Relaxed structures from a DFT study of an O vacancy near the interface of amorphous Al2O3 on amorphous InGaZnO4

They can include metastable forms and reference structures, such as a clean host or a free molecule. Learned potentials proposed many of the starting structures, and made any amorphous part.

A periodic cell (Al52Ga20In20O157Zn20), relaxed in r2SCAN:
269
Lattice="11 0 0 0 11 0 0 0 25.6374" pbc="T T T"
O 0.427 9.939 0.078
Ga 8.38 3.75 0.178
O 7.464 9.525 0.208
In 2.596 3.912 0.496
O 5.71 7.143 0.596
Zn 3.568 0.525 0.704
Zn 7.069 0.259 0.853
In 9.364 8.847 0.858
O 9.065 5.324 1.007
O 1.375 7.728 0.955
Ga 5.702 5.261 1.072
In 3.618 7.499 1.082
O 5.796 3.207 1.169
O 3.845 5.376 1.324
In 0.035 6.126 1.264
O 9.022 2.678 1.575
Zn 10.938 2.871 1.588
O 3.299 9.783 1.597
O 0.338 0.93 1.666
O 3.053 2.185 1.662
Zn 1.397 9.681 1.801
O 0.914 4.4 2.223
O 5.756 0.281 2.378
O 8.705 10.543 2.362
Ga 5.767 2.114 2.58
O 9.604 7.432 2.616
O 6.418 5.544 2.851
Zn 8.466 5.744 2.877
Ga 10.274 0.249 2.994
O 4.324 7.69 3.083
Ga 2.826 2.017 3.46
Zn 8.837 2.86 3.486
O 0.347 9.703 3.456
In 4.248 9.87 3.493
O 1.074 6.719 3.589
O 7.147 2.063 3.806
O 4.577 2.685 3.902
Zn 5 4.696 3.975
Ga 1.345 4.868 3.977
Ga 10.714 7.947 3.98
In 7.362 10.893 4.127
O 2.873 0.344 4.154
O 9.332 4.532 4.25
Zn 2.884 7.109 4.259
In 6.052 7.321 4.312
O 10.079 1.425 4.413
O 1.65 3.001 4.423
O 5.995 9.385 4.491
O 3.208 5.187 4.551
Zn 1.546 10.168 4.998
O 7.897 6.898 5.107
O 2.921 8.82 5.114
Ga 5.704 2.41 5.506
O 6.167 4.217 5.532
O 8.762 10.034 5.462
Zn 0.098 2.967 5.649
O 10.679 8.114 5.778
O 6.593 0.888 5.942
O 0.846 4.933 5.875
In 8.278 4.979 5.968
O 5.023 6.817 6.12
In 9.747 0.552 6.433
In 2.784 4.033 6.368
O 4.125 2.309 6.585
In 8.681 8.233 6.628
O 0.814 10.753 6.711
Zn 0.293 6.531 6.77
In 3.854 8.293 6.929
O 9.689 2.634 6.977
Zn 2.704 0.925 7.089
O 1.468 2.536 7.182
O 4.126 10.393 7.302
Zn 5.634 5.392 7.367
O 9.425 6.285 7.414
O 1.739 7.684 7.619
In 6.337 10.818 7.667
O 7.416 4.434 7.8
O 7.042 8.82 7.823
Ga 0.801 9.298 7.88
O 3.983 4.5 8.018
O 8.432 0.417 8.118
In 8.073 2.549 8.495
Ga 4.392 2.708 8.545
O 6.061 1.874 8.636
O 10.102 9.033 8.603
In 0.242 3.044 8.807
Zn 8.531 5.506 9.032
O 4.177 8.328 9.046
O 3.303 1.169 9.112
Ga 3.854 10.223 9.209
O 5.91 6.111 9.261
O 1.931 9.767 9.34
O 10.933 1.117 9.551
O 9.432 3.792 9.634
Zn 2.246 7.607 9.586
In 6.286 8.143 9.659
O 5.67 10.395 9.816
O 1.697 3.885 10.012
In 9.341 10.914 9.962
Zn 1.63 0.514 10.126
Ga 9.981 7.887 10.121
O 8.311 7.057 10.227
Ga 4.688 5.279 10.336
O 4.539 3.412 10.373
O 0.484 6.914 10.374
Zn 6.099 1.274 10.547
O 8.055 1.496 10.573
O 3.197 6.405 10.765
Ga 2.888 2.992 11.191
O 9.76 9.364 11.279
In 1.217 5.317 11.592
O 2.183 1.388 11.71
In 9.19 2.83 11.712
O 3.387 9.361 11.819
O 5.438 5.923 12.012
Zn 7.533 6.267 11.966
Ga 4.224 7.506 11.969
O 5.898 8.481 11.952
O 5.215 1.224 12.233
O 10.952 3.678 12.246
O 8.121 4.52 12.388
Zn 5.017 10.326 12.358
O 2.852 4.224 12.53
O 10.124 1.074 12.769
Ga 0.946 1.268 13.052
Ga 9.806 8.942 13.078
O 8.313 7.748 13.203
Ga 2.302 9.132 13.321
Zn 4.36 4.893 13.431
O 0.561 8.279 13.396
O 3.271 7.361 13.509
O 0.625 5.596 13.646
Ga 5.93 2.034 13.683
O 7.785 2.177 13.762
Ga 6.701 8.437 13.756
O 1.531 10.753 13.925
O 5.875 3.837 14.026
Al 0.054 3.988 14.028
Al 7.758 4.053 14.051
O 6.265 10.192 14.053
O 0.993 2.526 14.351
Al 0.679 6.985 14.626
O 9.498 9.943 14.569
In 9.323 1.085 14.788
O 9.45 3.802 14.841
O 7.478 5.582 15.022
O 3.123 9.241 15.111
O 5.758 7.611 15.22
O 4.144 5.7 15.347
Al 3.666 7.514 15.321
O 5.33 1.45 15.377
O 10.228 7.239 15.572
O 1.992 6.785 15.744
Al 1.949 10.439 15.666
Al 6.207 10.933 15.657
O 3.081 3.407 15.846
Al 5.846 5.683 15.828
Al 8.674 6.483 16.02
Al 9.845 8.973 16.016
Al 1.409 2.531 16.101
O 0.673 4.274 16.147
Al 2.461 5.057 16.09
O 7.848 0.309 16.222
O 2.239 1.002 16.327
Al 4.612 2.765 16.414
O 8.215 8.238 16.352
O 0.46 9.673 16.395
O 10.544 1.891 16.499
Al 9.845 3.6 16.686
O 5.771 4.099 16.791
O 5.556 9.757 16.788
Al 6.537 8.22 16.921
O 8.097 2.808 17.242
O 8.947 5.158 17.178
O 3.984 7.677 17.283
O 6.667 6.39 17.374
Al 7.322 4.329 17.629
O 2.727 10.16 17.704
Al 7.921 1.154 17.776
Al 4.205 9.328 17.828
O 4.295 1.923 17.922
O 2.536 5.229 17.86
O 1.544 2.59 18.089
Al 0.983 9.587 18.112
Al 2.632 1.051 18.159
Al 2.757 6.892 18.322
O 10.305 3.525 18.568
Al 1.173 4.321 18.646
O 1.385 7.94 18.567
O 10.217 9.097 18.629
O 6.503 0.531 18.651
Al 10.895 1.809 18.671
O 6.793 8.51 18.701
O 9.335 0.824 18.779
O 0.884 0.227 18.857
O 0.127 5.736 18.973
Al 7.244 6.801 19.134
Al 10.718 7.438 19.319
O 7.522 4.716 19.354
Al 9.479 5.045 19.351
O 8.966 6.831 19.386
Al 5.112 1.488 19.451
O 4.591 9.355 19.607
Al 9.506 10.319 19.686
Al 6.42 9.968 19.78
O 3.373 0.856 19.898
O 3.505 6.755 19.924
O 1.935 4.252 20.327
O 5.983 6.383 20.318
O 5.98 2.801 20.409
O 0.465 1.948 20.497
O 8.016 10.19 20.532
Al 0.997 0.23 20.748
Al 4.888 7.768 20.686
Al 6.154 4.628 20.76
O 2.065 9.765 20.835
O 5.606 0.336 20.899
Al 2.994 5.486 21.033
O 0.142 7.491 21.037
Al 3.772 10.418 20.975
O 10.465 10.408 21.115
O 9.73 4.8 21.151
O 6.249 8.757 21.423
Al 1.341 3.057 21.49
O 4.412 4.564 21.603
Al 6.542 1.674 21.743
Al 1.707 8.182 21.742
O 3.685 8.34 21.945
Al 0.125 5.865 21.982
O 1.945 6.35 22.148
Al 7.624 9.562 22.132
O 8.234 2.204 22.221
O 7.173 4.775 22.29
Al 8.763 3.942 22.366
O 2.74 2.464 22.462
O 1.054 0.45 22.572
O 0.587 4.095 22.666
O 3.907 10.941 22.78
Al 4.173 3.382 22.906
Al 10.655 10.231 22.884
O 9.1 9.083 22.992
O 7.085 0.08 23.08
O 5.617 2.357 23.109
Al 2.525 0.9 23.31
O 0.835 8.848 23.279
O 10.257 6.253 23.47
O 5.072 6.418 23.495
Al 4.256 7.915 23.541
Al 6.613 5.723 23.696
Al 8.423 1.265 23.768
Al 5.378 10.838 23.788
Al 9.305 7.582 23.937
O 9.955 0.463 24.135
O 9.29 3.78 24.099
O 5.454 9.11 24.14
O 7.598 7.148 24.154
Al 0.064 4.094 24.323
O 4.089 3.485 24.668
O 3.032 8.134 24.746
O 2.192 0.693 24.977
Al 5.721 2.622 25.037
Al 1.349 8.581 24.953
O 7.519 1.937 25.143
O 6.7 4.586 25.095
Al 6.566 8.215 25.182
O 5.205 0.812 25.254
O 0.447 2.623 25.283
O 1.081 5.151 25.3
Al 0.432 0.789 25.429

A periodic cell (Al52Ga20In20O157Zn20, charge +2), relaxed in r2SCAN:
269
Lattice="11 0 0 0 11 0 0 0 25.6374" pbc="T T T"
Ga 8.586 4.146 0.178
O 7.722 9.5 0.151
O 0.07 9.814 0.274
In 2.784 3.987 0.503
O 5.958 7.257 0.525
Zn 6.846 0.142 0.714
Zn 3.527 0.49 0.767
O 1.51 7.835 0.836
O 9.295 5.702 0.95
In 3.838 7.649 0.987
O 5.812 3.243 1.139
Ga 5.842 5.37 1.054
O 3.984 5.528 1.24
In 0.326 6.172 1.221
In 9.34 9.192 1.318
Zn 0.09 2.918 1.455
O 9.148 2.995 1.478
O 0.311 0.973 1.641
O 3.011 2.178 1.588
O 3.299 9.762 1.625
Zn 1.429 9.556 1.91
O 5.619 0.342 2.192
O 1.078 4.412 2.178
Ga 5.893 2.127 2.545
O 9.693 7.643 2.627
O 8.798 10.7 2.64
O 6.543 5.613 2.822
Zn 8.591 5.885 2.841
O 4.497 7.771 3.039
Ga 10.44 0.397 3.143
Ga 2.942 2.05 3.423
Zn 8.889 2.946 3.409
O 1.147 6.752 3.474
O 0.428 9.775 3.529
In 4.413 9.937 3.478
O 7.242 2.032 3.775
O 4.678 2.722 3.845
Zn 5.098 4.759 3.958
Ga 1.414 4.867 3.954
Ga 10.84 7.979 4.031
O 2.981 0.362 4.089
O 9.342 4.641 4.174
Zn 3.014 7.138 4.166
In 6.191 7.43 4.318
O 10.117 1.638 4.4
O 1.765 3.004 4.404
O 6.215 9.514 4.42
In 7.646 0.022 4.46
O 3.272 5.23 4.497
Zn 1.721 10.194 5.014
O 8.04 7.015 5.093
O 3.068 8.818 5.085
Ga 5.738 2.443 5.512
O 6.228 4.237 5.491
Zn 0.129 2.831 5.632
O 0.852 4.893 5.798
O 10.819 8.091 5.808
O 9.007 10.189 5.808
In 8.314 5.049 5.919
O 6.701 1.011 6.094
O 5.154 6.822 6.08
In 2.796 4.006 6.302
O 4.137 2.294 6.53
In 8.8 8.267 6.726
Zn 0.355 6.458 6.774
O 1.033 10.696 6.753
In 3.972 8.262 6.93
In 9.986 0.441 7.139
Zn 2.762 0.892 7.081
O 9.737 2.56 7.107
O 1.485 2.524 7.155
O 4.227 10.36 7.332
Zn 5.664 5.379 7.367
O 9.485 6.258 7.392
O 1.883 7.553 7.581
O 7.456 4.462 7.751
O 7.043 8.813 7.82
Ga 0.933 9.146 7.802
In 6.381 10.842 7.79
O 3.984 4.494 7.96
O 10.205 8.93 8.441
O 8.365 0.389 8.498
In 8.022 2.582 8.517
Ga 4.341 2.712 8.514
O 6.009 1.912 8.65
In 0.231 3.07 8.765
Zn 8.544 5.539 9.005
O 3.281 1.155 9.069
O 4.23 8.279 9.06
Ga 3.868 10.174 9.23
O 10.872 0.996 9.263
O 5.928 6.055 9.286
O 1.972 9.692 9.316
O 9.448 3.853 9.636
Zn 2.275 7.542 9.578
In 6.317 8.111 9.654
O 5.619 10.425 9.938
Zn 1.58 0.484 9.965
O 1.656 3.88 10.005
Ga 9.997 7.942 10.041
O 8.321 7.088 10.2
O 0.471 6.916 10.342
O 4.476 3.384 10.372
Ga 4.687 5.248 10.355
In 9.299 0.231 10.474
Zn 5.95 1.436 10.581
O 7.88 1.79 10.671
O 3.174 6.34 10.778
Ga 2.822 2.959 11.189
O 9.725 9.358 11.242
O 2.067 1.34 11.591
In 1.179 5.308 11.582
In 9.133 3.079 11.677
O 3.38 9.301 11.802
O 5.39 5.878 12.04
Zn 7.479 6.356 11.96
Ga 4.196 7.464 11.978
O 5.893 8.413 11.965
Zn 5.04 10.295 12.226
O 5.106 1.212 12.275
O 10.983 3.578 12.274
O 10.029 0.987 12.421
O 8.075 4.641 12.464
O 2.761 4.141 12.578
Ga 0.828 1.197 12.917
Ga 9.771 8.919 13.036
O 8.27 7.766 13.242
O 0.516 8.258 13.347
Ga 2.267 9.103 13.279
Zn 4.293 4.838 13.428
O 3.21 7.32 13.504
O 0.489 5.573 13.581
Ga 5.872 1.981 13.712
O 7.736 2.16 13.754
Ga 6.636 8.424 13.788
O 1.441 10.712 13.852
O 5.81 3.791 14.04
Al 0.014 3.943 14.068
Al 7.667 4.041 14.07
O 6.22 10.178 14.064
O 0.663 2.274 14.373
O 9.488 10.009 14.498
Al 0.609 6.957 14.56
In 9.284 1.138 14.771
O 9.362 3.748 14.835
O 7.383 5.555 15.046
O 3.004 9.197 15.113
O 5.68 7.572 15.244
Al 3.555 7.468 15.318
O 5.283 1.419 15.418
O 4.045 5.651 15.366
O 10.15 7.249 15.484
Al 1.806 10.392 15.606
O 1.885 6.732 15.711
Al 6.162 10.9 15.674
O 2.987 3.342 15.838
Al 5.748 5.652 15.839
O 0.606 4.216 15.939
Al 9.755 8.974 15.918
Al 8.624 6.476 15.952
Al 1.321 2.458 16.086
Al 2.348 5.005 16.074
O 7.812 0.306 16.221
O 2.14 0.921 16.32
O 8.148 8.229 16.315
Al 4.532 2.723 16.436
O 0.35 9.618 16.418
O 10.475 1.899 16.601
Al 9.775 3.619 16.669
O 5.686 4.068 16.818
O 5.496 9.713 16.801
Al 6.483 8.18 16.92
O 8.92 5.185 17.133
O 8.058 2.835 17.244
O 3.847 7.63 17.272
O 6.597 6.344 17.398
Al 7.269 4.358 17.604
Al 7.85 1.174 17.765
Al 4.115 9.279 17.798
O 2.623 10.082 17.762
O 4.19 1.865 17.944
O 2.273 5.218 17.856
Al 2.533 0.983 18.146
O 1.493 2.565 18.059
Al 0.877 9.511 18.139
Al 2.657 6.846 18.346
O 10.332 3.63 18.549
O 6.432 0.53 18.637
Al 10.829 1.807 18.588
O 1.243 7.84 18.694
O 6.765 8.461 18.702
O 0.789 0.196 18.814
O 9.254 0.88 18.793
O 10.155 9.069 18.767
Al 1.17 4.217 18.853
Al 7.213 6.751 19.126
O 7.494 4.669 19.352
O 8.955 6.73 19.368
Al 5.026 1.457 19.466
Al 9.417 4.953 19.481
Al 10.61 7.437 19.524
O 4.535 9.308 19.578
O 0.207 5.642 19.689
Al 6.361 9.944 19.739
Al 9.449 10.382 19.692
O 3.229 0.801 19.942
O 3.564 6.65 19.855
O 0.47 1.971 20.419
O 5.934 2.756 20.432
O 2.174 4.036 20.353
O 6.014 6.343 20.373
O 7.946 10.219 20.504
Al 4.876 7.72 20.642
Al 0.992 0.24 20.67
Al 6.151 4.579 20.791
O 1.967 9.685 20.85
O 5.516 0.292 20.884
Al 3.04 5.428 21.011
Al 3.698 10.335 20.957
O 10.425 10.508 21.094
O 9.564 4.66 21.235
O 10.7 7.558 21.357
O 6.213 8.737 21.381
Al 1.467 2.875 21.51
Al 6.548 1.592 21.716
O 4.441 4.565 21.698
Al 0.127 5.634 21.768
Al 1.659 8.182 21.847
O 1.84 6.37 21.904
O 3.671 8.278 21.922
Al 7.563 9.575 22.096
O 8.216 2.138 22.265
O 7.119 4.671 22.356
O 1.035 0.53 22.503
Al 8.695 3.836 22.469
O 2.796 2.36 22.624
O 0.665 4.001 22.553
Al 10.622 10.331 22.835
O 3.832 10.81 22.774
Al 4.235 3.313 22.931
O 9.1 9.191 22.903
O 7.07 0.075 23.009
Al 9.566 7.491 22.983
O 5.6 2.185 23.113
O 0.793 8.93 23.341
Al 2.479 0.759 23.378
O 10.397 6.057 23.407
Al 4.393 8.033 23.505
O 5.198 6.53 23.561
Al 6.722 5.786 23.671
Al 5.358 10.903 23.684
Al 8.375 1.205 23.811
O 7.86 7.184 23.845
O 9.943 0.457 24.148
O 9.364 3.709 24.141
O 5.664 9.181 24.075
Al 0.178 4.06 24.227
O 4.241 3.533 24.672
O 3.171 8.354 24.695
O 1.983 0.063 24.957
Al 6.846 8.203 24.988
Al 1.531 9.004 24.976
O 0.609 2.506 25.145
Al 5.73 2.512 25.086
O 5.028 0.767 25.189
O 7.42 1.728 25.18
O 6.917 4.775 25.165
O 1.209 5.065 25.254
Al 0.295 0.722 25.46

A periodic cell (Al52Ga20In20O157Zn20, charge +2), relaxed in r2SCAN:
269
Lattice="11 0 0 0 11 0 0 0 25.6374" pbc="T T T"
O 0.175 9.765 0.131
Ga 8.525 3.937 0.176
O 7.747 9.489 0.165
In 2.697 3.968 0.492
O 5.968 7.197 0.554
Zn 6.897 0.173 0.715
Zn 3.562 0.536 0.731
O 1.489 7.765 0.922
O 9.25 5.515 0.96
In 3.823 7.592 1.031
Ga 5.816 5.304 1.062
O 5.827 3.222 1.157
O 3.962 5.479 1.253
In 0.252 6.125 1.323
In 9.437 9.23 1.251
O 9.101 2.84 1.524
Zn 0.029 2.9 1.488
O 0.321 0.914 1.579
O 3.037 2.195 1.616
O 3.357 9.759 1.565
Zn 1.476 9.678 1.799
O 5.679 0.326 2.213
O 1.048 4.359 2.216
O 9.751 7.597 2.507
Ga 5.899 2.113 2.565
O 8.822 10.666 2.623
O 6.516 5.581 2.834
Zn 8.546 5.821 2.808
Ga 10.454 0.387 3.116
O 4.48 7.751 3.054
Ga 2.954 2.039 3.436
Zn 8.896 2.922 3.455
O 1.141 6.7 3.501
O 0.454 9.756 3.453
In 4.416 9.925 3.45
O 7.243 2.019 3.809
O 4.689 2.7 3.869
Zn 5.086 4.737 3.977
Ga 1.415 4.83 3.983
Ga 10.847 7.97 3.967
O 2.972 0.334 4.062
O 9.346 4.634 4.168
Zn 2.996 7.121 4.187
In 6.186 7.409 4.309
O 10.163 1.621 4.382
O 1.79 2.981 4.443
O 6.204 9.493 4.418
In 7.635 10.996 4.44
O 3.27 5.216 4.523
O 8.053 7.013 5.048
Zn 1.705 10.166 4.989
O 3.066 8.807 5.086
Ga 5.759 2.428 5.524
O 6.236 4.228 5.505
Zn 0.154 2.794 5.651
O 10.812 8.087 5.745
O 0.854 4.868 5.827
O 9.01 10.19 5.79
In 8.32 5.057 5.909
O 6.712 0.986 6.096
O 5.168 6.813 6.083
In 2.807 3.996 6.326
O 4.155 2.286 6.545
Zn 0.359 6.472 6.737
In 8.809 8.266 6.691
O 1.042 10.687 6.737
In 3.987 8.262 6.92
In 9.993 0.415 7.144
Zn 2.782 0.877 7.082
O 9.755 2.534 7.106
O 1.507 2.503 7.177
O 4.236 10.354 7.332
Zn 5.68 5.368 7.366
O 9.488 6.273 7.372
O 1.886 7.556 7.566
O 7.481 4.46 7.747
O 7.057 8.804 7.801
Ga 0.957 9.155 7.808
In 6.397 10.831 7.79
O 4.002 4.49 7.976
O 10.22 8.935 8.42
O 8.379 0.38 8.506
In 8.042 2.578 8.51
Ga 4.358 2.703 8.521
O 6.03 1.91 8.649
In 0.247 3.061 8.771
Zn 8.565 5.545 8.994
O 3.305 1.143 9.079
O 4.242 8.272 9.053
Ga 3.885 10.166 9.232
O 10.889 0.99 9.275
O 5.947 6.051 9.283
O 1.987 9.69 9.319
O 9.466 3.856 9.627
Zn 2.286 7.53 9.561
In 6.334 8.107 9.639
O 5.644 10.412 9.928
Zn 1.602 0.484 9.97
O 1.673 3.884 10.004
Ga 10.01 7.952 10.027
O 8.338 7.095 10.189
Ga 4.699 5.25 10.347
O 0.481 6.92 10.332
O 4.493 3.384 10.377
In 9.314 0.238 10.482
Zn 5.971 1.43 10.572
O 7.899 1.795 10.669
O 3.185 6.345 10.774
Ga 2.838 2.967 11.191
O 9.748 9.364 11.236
O 2.081 1.35 11.593
In 1.192 5.316 11.575
In 9.146 3.093 11.67
O 3.394 9.313 11.795
O 5.4 5.888 12.033
Zn 7.489 6.369 11.952
Ga 4.208 7.473 11.971
O 5.907 8.419 11.962
Zn 5.058 10.297 12.223
O 5.113 1.213 12.257
O 10.995 3.59 12.266
O 10.041 1 12.438
O 8.085 4.653 12.451
O 2.773 4.153 12.577
Ga 0.845 1.212 12.92
Ga 9.79 8.927 13.032
O 8.287 7.779 13.232
O 0.534 8.268 13.343
Ga 2.283 9.118 13.276
Zn 4.304 4.857 13.423
O 3.227 7.339 13.502
O 0.504 5.584 13.579
Ga 5.881 1.992 13.686
O 7.74 2.17 13.735
Ga 6.654 8.437 13.78
O 1.449 10.725 13.853
O 5.816 3.8 14.026
Al 0.033 3.952 14.059
Al 7.675 4.053 14.056
O 6.243 10.193 14.054
O 0.711 2.302 14.365
O 9.512 10.017 14.495
Al 0.622 6.97 14.556
In 9.29 1.145 14.748
O 9.377 3.733 14.814
O 7.393 5.581 15.014
O 3.019 9.22 15.11
O 5.689 7.601 15.236
Al 3.572 7.494 15.317
O 5.298 1.432 15.392
O 4.061 5.676 15.367
O 10.165 7.261 15.486
Al 1.818 10.41 15.604
O 1.899 6.757 15.707
Al 6.18 10.919 15.661
O 3 3.368 15.835
Al 5.767 5.682 15.826
O 0.616 4.231 15.946
Al 8.631 6.49 15.943
Al 9.773 8.988 15.92
Al 1.34 2.475 16.082
Al 2.364 5.031 16.072
O 7.835 0.309 16.213
O 2.159 0.938 16.324
O 8.161 8.248 16.303
Al 4.559 2.749 16.397
O 0.369 9.635 16.43
O 10.501 1.901 16.593
Al 9.792 3.613 16.651
O 5.715 4.086 16.787
O 5.512 9.743 16.801
Al 6.498 8.211 16.911
O 8.913 5.164 17.084
O 8.079 2.823 17.237
O 3.854 7.669 17.276
O 6.597 6.377 17.374
Al 7.289 4.345 17.584
Al 7.895 1.168 17.76
Al 4.142 9.31 17.817
O 2.648 10.109 17.784
O 4.236 1.892 17.903
O 2.287 5.26 17.852
Al 2.573 1.015 18.14
O 1.514 2.584 18.068
Al 0.892 9.533 18.152
Al 2.66 6.892 18.35
O 10.345 3.635 18.539
O 6.475 0.547 18.641
Al 10.863 1.821 18.604
O 1.246 7.874 18.744
O 6.783 8.487 18.701
O 9.292 0.892 18.807
Al 1.17 4.259 18.829
O 10.156 9.09 18.768
O 0.818 0.207 18.857
Al 7.215 6.759 19.087
O 8.952 6.712 19.218
O 7.486 4.676 19.328
Al 5.076 1.51 19.427
Al 9.416 4.957 19.455
Al 10.562 7.445 19.525
O 4.581 9.354 19.604
O 0.193 5.664 19.661
Al 6.415 9.972 19.746
Al 9.496 10.402 19.717
O 3.591 6.714 19.849
O 3.299 0.881 19.907
O 2.168 4.099 20.33
O 5.931 2.797 20.426
O 6.045 6.377 20.367
O 0.495 1.979 20.463
O 7.991 10.256 20.53
Al 4.931 7.759 20.648
Al 1.024 0.25 20.716
Al 6.146 4.612 20.778
O 5.553 0.339 20.88
O 2.108 9.746 20.881
Al 3.804 10.481 20.933
Al 3.024 5.494 20.988
O 10.489 10.443 21.121
O 9.571 4.634 21.208
O 10.355 7.413 21.35
O 6.261 8.774 21.405
Al 1.473 2.961 21.505
Al 6.525 1.645 21.736
O 4.421 4.627 21.683
Al 0.08 5.691 21.732
O 1.779 6.485 21.806
Al 1.934 8.27 21.894
O 3.767 8.2 21.996
Al 7.619 9.606 22.118
O 8.22 2.113 22.231
O 7.134 4.684 22.322
Al 8.687 3.813 22.431
O 1.081 0.484 22.545
O 2.823 2.394 22.548
O 0.71 4.102 22.559
O 3.901 10.838 22.779
Al 4.226 3.384 22.936
Al 10.671 10.287 22.877
Al 9.487 7.432 22.967
O 9.121 9.183 22.981
O 7.068 0.07 23.063
O 5.639 2.321 23.12
O 0.866 8.861 23.287
Al 2.545 0.824 23.357
O 10.416 6.05 23.469
O 5.193 6.414 23.627
Al 4.426 7.921 23.589
Al 6.737 5.721 23.697
Al 5.388 10.81 23.748
Al 8.408 1.226 23.8
O 7.848 7.137 23.878
O 9.986 0.494 24.14
O 9.337 3.721 24.099
Al 0.112 4.302 24.21
O 5.649 9.103 24.152
O 4.182 3.505 24.69
O 3.126 8.221 24.702
O 2.095 0.406 24.986
Al 1.429 8.643 24.97
Al 5.754 2.566 25.06
O 6.873 4.658 25.145
Al 6.875 8.161 25.053
O 5.139 0.77 25.198
O 7.486 1.814 25.17
O 0.553 2.687 25.185
O 1.209 5.201 25.287
Al 0.383 0.864 25.38
